Relaxed crystal structures

K3Ca2MnBi3 (P4/nmm), relaxed in r2SCAN:
{"group": "P4/nmm", "origin": 2, "cell": {"a": 5.176, "c": 25.21}, "sites": [["Mn", "2a", 0.75, 0.25, 0], ["Ca", "4f", 0.75, 0.25, 0.3274], ["Bi", "2c", 0.25, 0.25, 0.0573], ["Bi", "2c", 0.25, 0.25, 0.4018], ["Bi", "2c", 0.25, 0.25, 0.7474], ["K", "2c", 0.25, 0.25, 0.2022], ["K", "2c", 0.25, 0.25, 0.5459], ["K", "2c", 0.25, 0.25, 0.8945]]}

KBaMn2Bi3 (I4/mmm), relaxed in r2SCAN:
{"group": "I4/mmm", "cell": {"a": 4.666, "c": 41.63}, "sites": [["Bi", "4c", 0, 0.5, 0], ["Ba", "4e", 0, 0, 0.0679], ["Bi", "4e", 0, 0, 0.392], ["Mn", "8g", 0, 0.5, 0.1483], ["Bi", "4e", 0, 0, 0.1885], ["K", "4e", 0, 0, 0.2813]]}

KBa2Mn2Bi5 (Cmcm), relaxed in r2SCAN:
{"group": "Cmcm", "cell": {"a": 4.753, "b": 61.262, "c": 4.696}, "sites": [["Bi", "4c", 0, 0.0154, 0.25], ["Ba", "4c", 0, 0.4635, 0.25], ["Bi", "4c", 0, 0.9185, 0.25], ["Bi", "4c", 0, 0.5825, 0.25], ["Ba", "4c", 0, 0.3721, 0.25], ["Bi", "4c", 0, 0.1546, 0.25], ["Mn", "4c", 0, 0.8182, 0.25], ["Mn", "4c", 0, 0.6815, 0.25], ["Bi", "4c", 0, 0.2914, 0.25], ["K", "4c", 0, 0.2287, 0.25]]}

KBa2Mn2Bi5 (Ama2), relaxed in r2SCAN:
{"group": "Ama2", "cell": {"a": 4.701, "b": 60.929, "c": 4.802}, "sites": [["K", "4b", 0.25, 0.2286, 0], ["Ba", "4b", 0.25, 0.372, -0.0003], ["Ba", "4b", 0.25, 0.4641, 0.0091], ["Mn", "4b", 0.25, 0.1814, 0.5], ["Mn", "4b", 0.25, 0.3182, 0.5001], ["Bi", "4b", 0.25, 0.0156, 0.01], ["Bi", "4b", 0.25, 0.0825, 0.4492], ["Bi", "4b", 0.25, 0.1546, 0], ["Bi", "4b", 0.25, 0.2915, 0], ["Bi", "4b", 0.25, 0.4188, 0.5173]]}
